Relaxed structures: Fm-3m GdSb(100) on Fm-3m CoSi2(111)

3 cells of GdSb(100) on 5 of CoSi2(111), with [001] along [1-21]; the film is strained by +4.4% and +0.4% in the plane and −0.5% along its normal. The learned potential PET-MAD placed the film on the substrate, for up to three pairs of terminations. DFT then relaxed up to 6 Å on each side of the interface, with the rest of the substrate held and the rest of the film rigid, and the same atoms of each slab alone.

The interface (20 Co, 12 Gd, 12 Sb and 40 Si atoms), relaxed in r2SCAN+rVV10:
84
Lattice="0 6.5009 0 -9.3832 -3.2504 0 0 0 35.84" pbc="T T F"
Si -5.635 -1.083 7.016
Si -7.512 2.168 7.016
Si -3.759 2.168 7.016
Si -0.005 2.168 7.016
Si -1.882 5.418 7.016
Co -7.511 -0.002 7.633
Co -3.757 -0.002 7.633
Co -0.004 -0.002 7.633
Co -5.634 3.248 7.633
Co -1.881 3.249 7.633
Si -7.51 -2.167 8.41
Si -5.634 1.083 8.41
Si -1.881 1.083 8.41
Si -3.757 4.333 8.41
Si -0.004 4.333 8.41
Si -7.509 0.002 9.934
Si -3.756 0.002 9.934
Si -0.003 0.001 9.934
Si -5.633 3.252 9.934
Si -1.879 3.252 9.934
Co -7.513 -2.167 10.707
Co -5.636 1.084 10.707
Co -1.883 1.084 10.707
Co -3.76 4.334 10.707
Co -0.007 4.334 10.707
Si -5.633 -1.083 11.473
Si -7.51 2.168 11.473
Si -3.757 2.168 11.473
Si -0.004 2.168 11.473
Si -1.88 5.418 11.473
Si -7.504 -2.162 13.003
Si -9.379 1.088 13.002
Si -5.617 1.071 13.006
Si -1.883 1.074 13.006
Si -3.752 4.32 12.995
Co -5.611 -1.104 13.783
Co -7.492 2.172 13.764
Co -3.75 2.173 13.806
Co -0.006 2.171 13.763
Co -1.887 5.397 13.779
Si -7.497 -0.009 14.499
Si -3.747 0.001 14.532
Si -0.001 6.494 14.498
Si -5.627 3.243 14.551
Si -1.87 3.245 14.551
Si -5.621 -1.111 16.039
Si -7.49 2.167 16.011
Si -0.005 2.171 16.011
Si -1.871 5.391 16.036
Si -3.745 2.171 16.062
Co -7.468 -0.04 16.81
Co -0.025 6.464 16.803
Co -3.742 0.05 16.874
Co -5.629 3.237 16.962
Co -1.86 3.243 16.966
Si -7.602 -2.181 17.422
Si -9.262 1.077 17.438
Si -5.656 1.061 17.383
Si -1.828 1.067 17.384
Si -3.745 4.375 17.363
Sb -3.755 -0.53 19.536
Gd -3.757 2.587 19.587
Sb -6.745 3.044 19.606
Sb -0.774 3.035 19.597
Gd -7.043 -0.18 19.733
Gd -0.472 6.304 19.74
Gd -3.75 -0.252 22.715
Gd -6.851 3.046 22.738
Sb -3.752 2.99 22.709
Gd -0.652 3.047 22.734
Sb -6.886 -0.202 22.764
Sb -0.614 -0.204 22.768
Sb -3.753 -0.222 25.782
Sb -6.881 3.028 25.782
Sb -0.625 3.028 25.782
Gd -6.88 -0.224 25.854
Gd -3.753 3.027 25.854
Gd -0.625 6.277 25.854
Gd -3.758 -0.226 28.751
Gd -6.885 3.024 28.751
Gd -0.63 3.024 28.751
Sb -6.884 -0.224 28.976
Sb -3.756 3.026 28.976
Sb -0.628 6.277 28.976

The strained slab of Fm-3m GdSb(100) alone (12 Gd and 12 Sb atoms), relaxed in r2SCAN+rVV10:
24
Lattice="0 6.5009 0 -9.3832 -3.2504 0 0 0 22.4" pbc="T T F"
Sb -3.755 -0.253 6.466
Sb -6.883 2.997 6.466
Sb -0.627 2.997 6.466
Gd -6.883 -0.254 6.676
Gd -3.755 2.996 6.676
Gd -0.627 6.247 6.676
Gd -3.755 -0.256 9.604
Gd -6.883 2.994 9.604
Gd -0.627 2.994 9.604
Sb -6.883 -0.255 9.68
Sb -3.755 2.995 9.68
Sb -0.627 6.246 9.68
Sb -3.756 -0.257 12.7
Sb -6.884 2.993 12.7
Sb -0.629 2.994 12.7
Gd -6.883 -0.258 12.772
Gd -3.756 2.992 12.772
Gd -0.628 6.243 12.772
Gd -3.761 -0.261 15.669
Gd -6.888 2.99 15.669
Gd -0.633 2.99 15.669
Sb -6.887 -0.259 15.895
Sb -3.759 2.992 15.895
Sb -0.631 6.242 15.895
